Relaxed structures from a DFT study of these cases:
- (benzene)(1,3-cyclohexadiene)ruthenium adsorbed on a full inhibitor layer of acetylacetone (enol) (bound by Hacac + NH2* → C5H7O2* + NH3; 3.4 per nm²) on amorphous Si3N4 with 4.3 NH2 and 4.3 NH per nm²
- the reaction [C5H7O2]* + Ru(C6H6)(chd) → [C5H7O2]Ru(C6H6)* + chd (Ru(C6H6)(chd) = (benzene)(1,3-cyclohexadiene)ruthenium) at a full inhibitor layer of acetylacetone (enol) (bound by Hacac + NH2* → C5H7O2* + NH3; 3.4 per nm²) on amorphous Si3N4 with 4.3 NH2 and 4.3 NH per nm²
- the reaction N-H* + Ru(C6H6)(chd) → N-Ru(C6H6)(chd·H)* (Ru(C6H6)(chd) = (benzene)(1,3-cyclohexadiene)ruthenium) at a full inhibitor layer of acetylacetone (enol) (bound by Hacac + NH2* → C5H7O2* + NH3; 3.4 per nm²) on amorphous Si3N4 with 4.3 NH2 and 4.3 NH per nm²
- the reaction Ru(C6H6)(chd) → Ru(C6H6)* + chd (Ru(C6H6)(chd) = (benzene)(1,3-cyclohexadiene)ruthenium) at a full inhibitor layer of acetylacetone (enol) (bound by Hacac + NH2* → C5H7O2* + NH3; 3.4 per nm²) on amorphous Si3N4 with 4.3 NH2 and 4.3 NH per nm²
- (benzene)(1,3-cyclohexadiene)ruthenium adsorbed on a full inhibitor layer of acetylacetone (enol) (bound by Hacac + NH2* → C5H7O2* + NH3; 3.4 per nm²), less one molecule per cell, on amorphous Si3N4 with 4.3 NH2 and 4.3 NH per nm²
- the reaction N-H* + Ru(C6H6)(chd) → N-Ru(C6H6)(chd·H)* (Ru(C6H6)(chd) = (benzene)(1,3-cyclohexadiene)ruthenium) at a full inhibitor layer of acetylacetone (enol) (bound by Hacac + NH2* → C5H7O2* + NH3; 3.4 per nm²), less one molecule per cell, on amorphous Si3N4 with 4.3 NH2 and 4.3 NH per nm²
- the reaction [C5H7O2]* + Ru(C6H6)(chd) → [C5H7O2]Ru(C6H6)* + chd (Ru(C6H6)(chd) = (benzene)(1,3-cyclohexadiene)ruthenium) at a full inhibitor layer of acetylacetone (enol) (bound by Hacac + NH2* → C5H7O2* + NH3; 3.4 per nm²), less one molecule per cell, on amorphous Si3N4 with 4.3 NH2 and 4.3 NH per nm²
- the reaction Ru(C6H6)(chd) → Ru(C6H6)* + chd (Ru(C6H6)(chd) = (benzene)(1,3-cyclohexadiene)ruthenium) at a full inhibitor layer of acetylacetone (enol) (bound by Hacac + NH2* → C5H7O2* + NH3; 3.4 per nm²), less one molecule per cell, on amorphous Si3N4 with 4.3 NH2 and 4.3 NH per nm²

They can include metastable forms and reference structures, such as a clean host or a free molecule. Learned potentials proposed many of the starting structures, and made any amorphous part.

A slab (C32H62N42O8RuSi31), relaxed in r2SCAN+rVV10 with the first 39 atoms held:
176
Lattice="10.7284 0 0 0.5929 10.8538 0 0 0 30" pbc="T T F"
H 2.188 4.547 6
H 5.754 2.33 6.18
H 10.494 4.261 6.169
H 3.997 7.335 6.398
H 6.981 8.052 6.418
H 3.483 2.948 6.589
H 6.258 10.457 6.727
H 5.228 4.859 6.786
Si 1.007 4.577 6.898
H 1.956 8.568 7.009
H 10.335 1.802 7.178
N 3.734 6.919 7.282
Si 5.192 1.868 7.478
N 3.711 2.662 7.536
N 8.811 6.255 7.483
H 2.967 10.382 7.474
N 5.474 0.144 7.553
H 8.732 0.884 7.606
H 11.187 8.916 7.608
N 0.959 6.191 7.706
Si 7.428 7.49 7.714
N 8.138 0.096 7.828
Si 4.791 5.75 7.882
Si 2.231 7.385 7.867
N 10.335 8.554 8.019
N 1.193 3.546 8.275
Si 10.277 6.88 8.401
N 3.258 10.443 8.433
Si 10.619 2.415 8.501
N 6.178 6.616 8.522
Si 6.697 0.455 8.707
N 6.376 2.136 8.839
Si 2.889 3.427 8.774
Si 9.291 9.658 8.783
Si 8.696 4.95 8.914
N 7.897 8.588 8.904
N 9.094 3.269 8.985
N 3.942 4.813 9.137
N 2.371 7.853 9.543
N 0.546 1.133 9.548
Si 2.266 0.798 9.614
Si 3.489 9.265 9.637
Si 7.494 3.025 9.839
N 9.794 5.967 9.784
N 7.275 4.739 9.897
N 3.066 2.276 10.009
N 4.988 8.639 10.017
Si 6.647 8.921 10.043
Si 6.427 6.2 10.214
N 7.117 10.531 10.348
N 9.662 10.512 10.31
Si 3.932 5.097 10.825
N 3.433 10.571 10.806
Si 10.542 0.258 10.888
Si 1.968 7.074 11.107
N 7.05 7.585 11.089
N 5.015 6.291 11.243
N 2.315 5.342 11.323
N 7.771 2.433 11.449
Si 10.029 5.753 11.445
Si 8.447 10.345 11.511
Si 3.665 2.451 11.626
N 4.654 3.793 11.604
Si 4.709 7.955 11.632
N 0.98 9.686 11.631
N 11.109 7.055 11.735
N 10.518 4.106 11.767
N 3.042 7.99 12.141
N 4.756 1.27 12.2
N 10.501 1.364 12.24
Si 9.43 2.765 12.274
Si 1.415 4.227 12.335
Si 4.398 10.701 12.262
Si 10.657 8.567 12.426
N 8.974 8.859 12.362
Si 6.455 1.715 12.534
H 5.106 4.063 12.467
N 8.732 6.029 12.53
Si 7.937 7.513 12.515
N 2.224 2.707 12.608
N 5.295 9.279 12.6
N 7.438 0.391 12.914
Si 2.16 9.352 12.866
Si 1.268 1.368 13.206
H 8.531 5.276 13.186
N 2.953 10.835 13.313
H 5.332 9.086 13.605
O 6.257 2.86 13.735
H 7.775 10.657 13.698
N 9.042 3.267 13.85
H 3.621 6.102 13.752
O 1.162 4.865 13.883
O 7.008 7.587 13.912
N 0.884 8.763 13.88
H 3.753 4.367 14.12
H 9.769 3.724 14.398
H 8.55 2.627 14.453
H 6.218 5.211 14.531
C 3.435 5.338 14.511
H 1.023 8.039 14.574
O 0.667 1.59 14.736
C 1.99 5.264 14.844
O 5.553 0.256 14.915
C 6.279 3.137 15.036
H 9.315 6.768 15.019
H 9.344 8.53 14.971
O 4.455 8.156 15.074
C 7.406 7.705 15.184
H 10.354 10.486 15.178
H 3.287 1.507 15.288
C 6.591 4.565 15.327
H 7.676 4.696 15.382
H 4.021 5.575 15.392
C 8.867 7.669 15.443
H 8.882 1.097 15.545
H 2.672 3.102 15.718
C 1.272 1.521 15.936
C 9.215 0.149 15.97
C 5.631 0.886 15.972
C 2.657 2.048 15.999
C 6.043 2.266 16.056
O 10.04 4.776 16.068
C 1.542 5.579 16.09
C 5.08 7.964 16.117
C 6.517 7.835 16.204
H 6.173 4.875 16.283
H 8.936 10.431 16.285
H 9.072 7.705 16.509
C 10.939 5.399 16.631
H 2.288 5.971 16.77
C 0.641 1.037 17.037
H 3.071 1.948 17
H 6.095 2.701 17.046
H 4.936 10.473 17.083
C 10.081 0.42 17.157
H 6.945 7.831 17.198
C 5.238 0.214 17.265
H 3.32 8.222 17.299
C 4.329 7.833 17.422
H 6.632 10.386 17.568
H 4.273 6.775 17.702
H 8.559 3.192 17.843
H 10.846 7.123 17.904
H 1.184 1.113 17.972
C 10.703 6.04 17.978
H 5.065 0.917 18.078
H 4.835 8.341 18.244
O 9.633 0.108 18.289
H 9.697 5.821 18.328
H 7.142 1.601 18.719
H 0.701 5.682 18.712
C 8.488 3.279 18.932
H 1.861 8.151 18.939
H 10.697 3.39 19.015
H 8.199 4.321 19.131
H 3.309 10.168 19.078
C 7.439 2.31 19.496
C 9.842 2.977 19.549
C 1.649 8.928 19.659
C 2.462 10.061 19.749
H 6.525 2.836 19.809
Ru 9.991 0.969 20.177
H 10.603 7.983 20.416
C 0.538 8.839 20.493
C 8.029 1.506 20.633
C 1.633 0.201 20.694
H 2.335 1.021 20.8
H 7.383 0.716 21.017
C 9.964 2.885 20.982
C 10.992 9.816 21.455
C 0.54 0.092 21.611
C 8.941 2.093 21.585
H 10.789 3.291 21.56
H 10.195 9.653 22.17
H 0.553 0.65 22.542
H 8.941 1.863 22.645

A slab (C32H62N42O8RuSi31), relaxed in r2SCAN+rVV10 with the first 39 atoms held:
176
Lattice="10.7284 0 0 0.5929 10.8538 0 0 0 30" pbc="T T F"
H 2.188 4.547 6
H 5.754 2.33 6.18
H 10.494 4.261 6.169
H 3.997 7.335 6.398
H 6.981 8.052 6.418
H 3.483 2.948 6.589
H 6.258 10.457 6.727
H 5.228 4.859 6.786
Si 1.007 4.577 6.898
H 1.956 8.568 7.009
H 10.335 1.802 7.178
N 3.734 6.919 7.282
Si 5.192 1.868 7.478
N 3.711 2.662 7.536
N 8.811 6.255 7.483
H 2.967 10.382 7.474
N 5.474 0.144 7.553
H 8.732 0.884 7.606
H 11.187 8.916 7.608
N 0.959 6.191 7.706
Si 7.428 7.49 7.714
N 8.138 0.096 7.828
Si 4.791 5.75 7.882
Si 2.231 7.385 7.867
N 10.335 8.554 8.019
N 1.193 3.546 8.275
Si 10.277 6.88 8.401
N 3.258 10.443 8.433
Si 10.619 2.415 8.501
N 6.178 6.616 8.522
Si 6.697 0.455 8.707
N 6.376 2.136 8.839
Si 2.889 3.427 8.774
Si 9.291 9.658 8.783
Si 8.696 4.95 8.914
N 7.897 8.588 8.904
N 9.094 3.269 8.985
N 3.942 4.813 9.137
N 2.371 7.853 9.543
N 0.547 1.134 9.549
Si 2.267 0.798 9.612
Si 3.489 9.264 9.636
Si 7.495 3.025 9.839
N 9.793 5.968 9.787
N 7.275 4.739 9.896
N 3.072 2.273 10.003
N 4.987 8.639 10.021
Si 6.646 8.919 10.044
Si 6.426 6.2 10.216
N 7.115 10.531 10.347
N 9.661 10.517 10.31
Si 3.93 5.099 10.824
N 3.435 10.571 10.804
Si 10.545 0.254 10.888
Si 1.965 7.077 11.11
N 7.051 7.583 11.089
N 5.014 6.292 11.245
N 2.313 5.344 11.322
N 7.775 2.435 11.45
Si 10.025 5.755 11.45
Si 8.444 10.349 11.509
Si 3.67 2.452 11.617
N 4.657 3.795 11.6
Si 4.705 7.954 11.636
N 0.982 9.68 11.624
N 11.106 7.057 11.742
N 10.512 4.109 11.777
N 3.039 7.99 12.145
N 4.759 1.271 12.196
N 10.507 1.359 12.243
Si 9.434 2.76 12.279
Si 1.416 4.227 12.334
Si 4.399 10.703 12.258
Si 10.653 8.572 12.43
N 8.97 8.864 12.36
Si 6.456 1.724 12.534
H 5.093 4.065 12.471
N 8.729 6.034 12.538
Si 7.931 7.519 12.52
N 2.227 2.709 12.59
N 5.295 9.279 12.603
N 7.433 0.394 12.915
Si 2.158 9.354 12.868
Si 1.28 1.372 13.197
H 8.533 5.295 13.208
N 2.956 10.836 13.305
H 5.322 9.086 13.607
O 6.236 2.864 13.736
H 7.754 10.654 13.69
H 3.676 5.958 13.783
N 9.052 3.201 13.872
O 1.171 4.855 13.884
O 6.996 7.589 13.911
N 0.874 8.789 13.883
H 3.745 4.23 14.205
H 9.755 3.702 14.412
H 8.637 2.498 14.468
H 6.221 5.214 14.52
C 3.45 5.223 14.559
H 0.996 8.099 14.613
O 0.763 1.623 14.757
H 9.471 0.183 14.877
C 1.998 5.205 14.863
H 9.277 8.649 14.935
O 5.581 0.269 14.953
C 6.346 3.145 15.03
H 9.328 6.892 15.055
O 4.412 8.093 15.056
H 3.411 1.736 15.172
C 7.381 7.744 15.186
C 6.632 4.58 15.306
H 7.716 4.733 15.331
H 4.026 5.47 15.445
C 8.841 7.788 15.447
C 9.264 0.255 15.946
C 1.454 1.247 15.856
C 5.795 0.883 16.001
C 2.766 1.918 16.035
O 10.006 4.819 16.028
C 6.203 2.265 16.06
H 2.605 2.998 16.11
C 1.536 5.533 16.102
C 5.037 7.938 16.104
H 9.144 1.317 16.179
C 6.478 7.849 16.197
H 8.942 10.572 16.187
H 6.236 4.884 16.273
H 9.06 7.891 16.506
C 10.91 5.432 16.599
C 0.966 0.351 16.742
H 2.277 5.909 16.795
C 10.989 10.547 16.761
H 3.269 1.573 16.936
H 6.336 2.691 17.046
H 6.902 7.883 17.193
H 5.353 10.344 17.232
C 5.584 0.195 17.328
H 3.258 8.155 17.289
C 4.286 7.817 17.414
O 10.8 9.595 17.518
H 1.622 0.069 17.558
H 7.076 10.48 17.585
H 4.284 6.767 17.727
C 10.65 6.112 17.92
H 11.085 7.114 17.949
H 5.394 0.897 18.138
H 8.679 3.968 18.078
H 9.578 6.167 18.095
H 4.775 8.372 18.216
H 7.972 1.603 18.624
H 1.193 2.428 18.666
H 0.366 5.52 18.726
C 8.292 3.685 19.053
H 10.677 0.384 19.366
C 7.832 2.368 19.386
C 0.855 2.328 19.69
H 5.693 2.463 19.663
C 0.15 1.168 20.084
H 8.745 5.565 20.106
C 6.592 2.206 20.245
C 8.327 4.567 20.173
H 1.528 4.3 20.309
H 6.48 1.157 20.53
Ru 9.578 2.885 20.547
C 1.023 3.39 20.61
C 10.405 1.025 21.422
C 7.924 3.966 21.409
C 6.685 3.101 21.486
H 5.787 3.728 21.585
H 9.863 0.136 21.712
C 0.536 3.263 21.936
C 10.604 2.074 22.341
H 8.132 4.544 22.308
H 6.734 2.494 22.393
H 0.636 4.087 22.63
H 10.198 1.999 23.341

A slab (C20H48N42O8Si31), relaxed in r2SCAN+rVV10 with the first 39 atoms held:
149
Lattice="10.7284 0 0 0.5929 10.8538 0 0 0 27.5" pbc="T T F"
H 2.188 4.547 6
H 5.754 2.33 6.18
H 10.494 4.261 6.169
H 3.997 7.335 6.398
H 6.981 8.052 6.417
H 3.483 2.948 6.589
H 6.258 10.457 6.727
H 5.228 4.859 6.786
Si 1.007 4.577 6.898
H 1.956 8.568 7.009
H 10.335 1.802 7.178
N 3.734 6.919 7.282
Si 5.192 1.868 7.478
N 3.711 2.662 7.536
N 8.811 6.255 7.483
H 2.967 10.382 7.474
N 5.474 0.144 7.553
H 8.732 0.884 7.605
H 11.187 8.916 7.608
N 0.959 6.191 7.706
Si 7.428 7.49 7.714
N 8.138 0.096 7.828
Si 4.791 5.75 7.882
Si 2.231 7.385 7.867
N 10.335 8.554 8.019
N 1.193 3.546 8.275
Si 10.277 6.88 8.401
N 3.258 10.443 8.433
Si 10.619 2.415 8.501
N 6.178 6.616 8.522
Si 6.697 0.455 8.707
N 6.376 2.136 8.839
Si 2.889 3.427 8.774
Si 9.291 9.658 8.783
Si 8.696 4.95 8.914
N 7.897 8.588 8.904
N 9.094 3.269 8.985
N 3.942 4.813 9.137
N 2.371 7.853 9.543
N 0.546 1.134 9.55
Si 2.266 0.798 9.612
Si 3.489 9.264 9.636
Si 7.496 3.025 9.838
N 9.793 5.968 9.787
N 7.275 4.738 9.897
N 3.071 2.273 10.004
N 4.987 8.639 10.018
Si 6.647 8.919 10.043
Si 6.426 6.2 10.215
N 7.116 10.531 10.348
N 9.661 10.514 10.313
Si 3.929 5.101 10.824
N 3.434 10.571 10.802
Si 10.546 0.253 10.89
Si 1.964 7.078 11.11
N 7.052 7.584 11.088
N 5.014 6.293 11.244
N 2.311 5.345 11.322
N 7.776 2.434 11.449
Si 10.023 5.755 11.451
Si 8.444 10.347 11.512
Si 3.668 2.454 11.618
N 4.656 3.796 11.6
Si 4.705 7.956 11.633
N 0.982 9.678 11.628
N 11.105 7.056 11.743
N 10.509 4.109 11.78
N 3.039 7.991 12.144
N 4.758 1.272 12.197
N 10.509 1.357 12.247
Si 9.435 2.758 12.282
Si 1.414 4.228 12.335
Si 4.398 10.703 12.254
Si 10.653 8.571 12.435
N 8.969 8.864 12.367
Si 6.457 1.723 12.528
H 5.09 4.066 12.472
N 8.725 6.034 12.538
Si 7.929 7.519 12.521
N 2.227 2.711 12.592
N 5.298 9.282 12.597
N 7.431 0.394 12.916
Si 2.159 9.352 12.871
Si 1.282 1.372 13.203
H 8.532 5.296 13.209
N 2.959 10.835 13.304
H 5.317 9.085 13.601
O 6.227 2.858 13.733
H 7.751 10.658 13.694
H 3.649 5.997 13.768
N 9.052 3.188 13.877
O 1.166 4.859 13.884
O 6.984 7.591 13.908
N 0.875 8.787 13.885
H 3.748 4.272 14.198
H 9.746 3.704 14.414
H 8.661 2.471 14.472
H 6.237 5.216 14.463
C 3.44 5.262 14.55
H 0.993 8.107 14.626
O 0.777 1.622 14.764
H 9.5 0.121 14.881
C 1.99 5.22 14.861
O 5.616 0.269 15.008
C 6.362 3.158 15.018
O 4.386 8.141 15.025
H 9.279 8.581 14.976
H 9.276 6.823 15.074
H 3.437 1.74 15.164
C 7.353 7.732 15.188
C 6.631 4.601 15.272
H 7.712 4.759 15.328
H 4.017 5.521 15.43
C 8.809 7.728 15.471
C 1.484 1.255 15.861
C 9.318 0.19 15.955
C 5.855 0.905 16.037
C 2.792 1.94 16.024
O 10.002 4.807 16.027
C 6.254 2.29 16.062
H 2.627 3.019 16.078
C 1.531 5.526 16.107
C 5 7.988 16.081
H 9.191 1.248 16.192
H 6.203 4.923 16.219
C 6.437 7.864 16.187
H 9.01 10.49 16.211
H 9.019 7.807 16.534
C 10.917 5.373 16.625
C 1.02 0.345 16.743
C 11.074 10.48 16.728
H 2.274 5.895 16.802
H 3.297 1.614 16.931
H 6.396 2.736 17.038
H 6.849 7.883 17.188
H 3.214 8.263 17.245
H 5.411 10.439 17.347
C 5.688 0.238 17.384
C 4.233 7.903 17.384
O 10.943 9.461 17.405
H 1.68 0.073 17.558
H 7.155 10.467 17.584
H 4.201 6.857 17.709
C 10.688 5.952 18
H 10.888 7.029 17.99
H 5.587 0.954 18.199
H 4.727 8.455 18.185
H 9.662 5.766 18.312
H 0.649 5.507 18.721

A slab (C20H48N42O8Si31), relaxed in r2SCAN+rVV10 with the first 39 atoms held:
149
Lattice="10.7284 0 0 0.5929 10.8538 0 0 0 27.5" pbc="T T F"
H 2.188 4.547 6
H 5.754 2.33 6.18
H 10.494 4.261 6.169
H 3.997 7.335 6.398
H 6.981 8.052 6.417
H 3.483 2.948 6.589
H 6.258 10.457 6.727
H 5.228 4.859 6.786
Si 1.007 4.577 6.898
H 1.956 8.568 7.009
H 10.335 1.802 7.178
N 3.734 6.919 7.282
Si 5.192 1.868 7.478
N 3.711 2.662 7.536
N 8.811 6.255 7.483
H 2.967 10.382 7.474
N 5.474 0.144 7.553
H 8.732 0.884 7.605
H 11.187 8.916 7.608
N 0.959 6.191 7.706
Si 7.428 7.49 7.714
N 8.138 0.096 7.828
Si 4.791 5.75 7.882
Si 2.231 7.385 7.867
N 10.335 8.554 8.019
N 1.193 3.546 8.275
Si 10.277 6.88 8.401
N 3.258 10.443 8.433
Si 10.619 2.415 8.501
N 6.178 6.616 8.522
Si 6.697 0.455 8.707
N 6.376 2.136 8.839
Si 2.889 3.427 8.774
Si 9.291 9.658 8.783
Si 8.696 4.95 8.914
N 7.897 8.588 8.904
N 9.094 3.269 8.985
N 3.942 4.813 9.137
N 2.371 7.853 9.543
N 0.546 1.133 9.55
Si 2.266 0.798 9.612
Si 3.489 9.264 9.635
Si 7.496 3.025 9.837
N 9.793 5.968 9.787
N 7.275 4.738 9.896
N 3.069 2.273 10.004
N 4.988 8.638 10.017
Si 6.647 8.919 10.044
Si 6.427 6.2 10.216
N 7.116 10.53 10.348
N 9.661 10.514 10.312
Si 3.93 5.1 10.824
N 3.432 10.57 10.802
Si 10.546 0.252 10.889
Si 1.963 7.078 11.11
N 7.054 7.584 11.088
N 5.015 6.293 11.245
N 2.312 5.344 11.323
N 7.775 2.434 11.447
Si 10.023 5.754 11.45
Si 8.444 10.346 11.512
Si 3.667 2.453 11.618
N 4.656 3.796 11.599
Si 4.704 7.956 11.632
N 0.982 9.677 11.626
N 11.105 7.055 11.745
N 10.509 4.108 11.778
N 3.039 7.991 12.143
N 4.758 1.271 12.195
N 10.51 1.357 12.245
Si 9.435 2.757 12.28
Si 1.413 4.228 12.336
Si 4.399 10.702 12.254
Si 10.654 8.571 12.434
N 8.97 8.863 12.368
Si 6.456 1.723 12.526
H 5.09 4.065 12.471
N 8.723 6.031 12.536
Si 7.929 7.518 12.521
N 2.227 2.712 12.593
N 5.297 9.281 12.597
N 7.431 0.394 12.915
Si 2.159 9.354 12.87
Si 1.282 1.372 13.202
H 8.536 5.296 13.211
N 2.96 10.836 13.304
H 5.319 9.083 13.601
O 6.225 2.859 13.731
H 7.755 10.659 13.694
H 3.636 6.016 13.775
N 9.051 3.189 13.876
O 1.158 4.856 13.886
O 6.988 7.593 13.908
N 0.877 8.788 13.884
H 3.743 4.289 14.194
H 9.749 3.698 14.416
H 8.658 2.471 14.469
H 6.236 5.217 14.45
C 3.43 5.275 14.551
H 0.995 8.115 14.63
O 0.772 1.618 14.762
H 9.5 0.108 14.876
C 1.979 5.225 14.863
O 5.614 0.277 15.006
C 6.362 3.162 15.013
O 4.397 8.148 15.032
H 9.298 8.56 14.985
H 9.276 6.8 15.064
H 3.433 1.736 15.169
C 7.361 7.727 15.189
C 6.626 4.606 15.264
H 7.706 4.769 15.329
H 4.005 5.532 15.434
C 8.818 7.705 15.469
C 9.314 0.179 15.95
C 1.477 1.261 15.864
C 5.859 0.91 16.035
C 2.784 1.948 16.023
C 6.259 2.294 16.059
H 2.62 3.028 16.062
O 9.997 4.782 16.054
C 1.52 5.53 16.108
C 5.012 7.996 16.087
H 9.177 1.238 16.183
H 6.188 4.93 16.207
C 6.449 7.863 16.189
H 9.008 10.473 16.205
H 9.027 7.772 16.533
C 10.911 5.364 16.639
C 1.01 0.357 16.75
C 11.071 10.479 16.728
H 2.263 5.907 16.799
H 3.286 1.635 16.936
H 6.411 2.742 17.033
H 6.863 7.877 17.189
H 3.231 8.291 17.256
C 5.688 0.24 17.381
C 4.247 7.919 17.391
O 10.947 9.458 17.402
H 5.356 10.519 17.365
H 7.1 10.387 17.534
H 1.665 0.098 17.574
H 4.203 6.872 17.713
C 10.692 5.952 18.012
H 10.883 7.029 17.993
H 5.678 0.946 18.21
H 4.75 8.462 18.193
H 9.672 5.76 18.341
H 0.667 5.516 18.726

A slab (C26H54N42O8RuSi31), relaxed in r2SCAN+rVV10 with the first 39 atoms held:
162
Lattice="10.7284 0 0 0.5929 10.8538 0 0 0 30" pbc="T T F"
H 2.188 4.547 6
H 5.754 2.33 6.18
H 10.494 4.261 6.169
H 3.997 7.335 6.398
H 6.981 8.052 6.417
H 3.483 2.948 6.589
H 6.258 10.457 6.727
H 5.228 4.859 6.786
Si 1.007 4.577 6.898
H 1.956 8.568 7.009
H 10.335 1.802 7.178
N 3.734 6.919 7.282
Si 5.192 1.868 7.478
N 3.711 2.662 7.536
N 8.811 6.255 7.483
H 2.967 10.382 7.474
N 5.474 0.144 7.553
H 8.732 0.884 7.606
H 11.187 8.916 7.608
N 0.959 6.191 7.706
Si 7.428 7.49 7.714
N 8.138 0.096 7.828
Si 4.791 5.75 7.882
Si 2.231 7.385 7.867
N 10.335 8.554 8.019
N 1.193 3.546 8.275
Si 10.277 6.88 8.401
N 3.258 10.443 8.433
Si 10.619 2.415 8.501
N 6.178 6.616 8.522
Si 6.697 0.455 8.707
N 6.376 2.136 8.839
Si 2.889 3.427 8.774
Si 9.291 9.658 8.783
Si 8.696 4.95 8.914
N 7.897 8.588 8.904
N 9.094 3.269 8.985
N 3.942 4.813 9.137
N 2.371 7.853 9.543
Si 2.265 0.798 9.613
N 0.544 1.134 9.552
Si 3.488 9.264 9.636
Si 7.496 3.026 9.84
N 9.794 5.966 9.785
N 7.275 4.738 9.896
N 3.068 2.274 10.006
N 4.987 8.639 10.017
Si 6.645 8.919 10.042
Si 6.426 6.2 10.214
N 7.115 10.531 10.347
N 9.66 10.513 10.315
Si 3.931 5.099 10.824
N 3.432 10.571 10.803
Si 10.543 0.255 10.893
Si 1.966 7.075 11.109
N 7.052 7.584 11.085
N 5.015 6.292 11.243
N 2.313 5.343 11.321
Si 10.026 5.754 11.448
N 7.776 2.439 11.454
Si 8.441 10.343 11.513
Si 3.665 2.453 11.62
N 4.656 3.794 11.601
Si 4.706 7.955 11.633
N 0.978 9.684 11.638
N 11.106 7.057 11.737
N 10.515 4.11 11.78
N 3.04 7.99 12.142
N 4.756 1.272 12.198
N 10.505 1.361 12.25
Si 9.437 2.767 12.286
Si 1.417 4.231 12.342
Si 4.398 10.702 12.256
Si 10.653 8.567 12.435
N 8.968 8.861 12.371
Si 6.454 1.723 12.528
H 5.084 4.068 12.476
N 8.725 6.03 12.53
Si 7.928 7.515 12.517
N 2.225 2.708 12.599
N 5.297 9.282 12.597
N 7.423 0.391 12.915
Si 2.159 9.347 12.874
Si 1.281 1.368 13.201
H 8.535 5.292 13.202
N 2.958 10.832 13.307
H 5.315 9.083 13.601
O 6.235 2.853 13.74
H 3.702 5.934 13.712
H 7.732 10.651 13.686
N 9.064 3.219 13.88
O 1.179 4.871 13.885
O 6.976 7.579 13.896
N 0.88 8.766 13.888
H 3.761 4.227 14.215
H 9.766 3.728 14.416
H 8.644 2.526 14.483
C 3.475 5.237 14.523
H 6.273 5.205 14.474
H 1.014 8.05 14.592
H 9.476 0.119 14.699
O 0.758 1.591 14.766
C 2.026 5.243 14.846
O 5.59 0.263 15.006
C 6.357 3.146 15.027
O 4.383 8.153 15.027
H 9.316 8.45 14.975
H 9.229 6.693 15.085
C 7.348 7.693 15.179
H 3.388 1.681 15.288
C 6.641 4.585 15.291
H 7.722 4.73 15.371
H 4.06 5.521 15.391
C 8.8 7.622 15.467
C 9.244 0.151 15.764
C 1.412 1.173 15.87
C 5.837 0.89 16.039
H 9.106 1.202 16.032
H 8.92 10.452 15.958
C 2.705 1.852 16.126
C 6.233 2.276 16.068
O 10.061 4.845 16.116
C 1.595 5.585 16.091
C 5.001 7.978 16.078
H 2.533 2.931 16.199
H 6.196 4.91 16.229
C 6.438 7.84 16.178
H 8.997 7.695 16.532
C 10.943 10.429 16.588
C 0.899 0.216 16.686
C 11.013 5.404 16.679
H 2.366 5.945 16.759
H 3.169 1.498 17.044
H 6.378 2.72 17.045
H 6.852 7.838 17.179
H 3.216 8.209 17.268
O 10.671 9.412 17.275
C 5.69 0.211 17.382
C 4.25 7.878 17.385
H 5.384 10.449 17.37
H 7.134 10.396 17.537
H 2.109 10.736 17.516
H 4.252 6.837 17.73
C 10.88 5.91 18.082
H 10.455 6.992 18.133
H 5.65 0.916 18.211
H 4.725 8.458 18.178
H 10.113 5.358 18.626
H 1.1 5.869 18.62
Ru 0.828 8.368 18.837
H 0.086 0.183 19.789
C 1.108 10.078 20.067
C 2.548 10.01 20.322
H 2.555 0.06 20.366
H 2.558 6.65 20.403
C 2.144 7.655 20.401
C 3.073 8.779 20.504
H 4.126 8.616 20.712
C 10.952 9.103 20.665
C 0.786 7.805 20.842
H 9.923 9.325 20.919
H 10.928 6.971 21.21
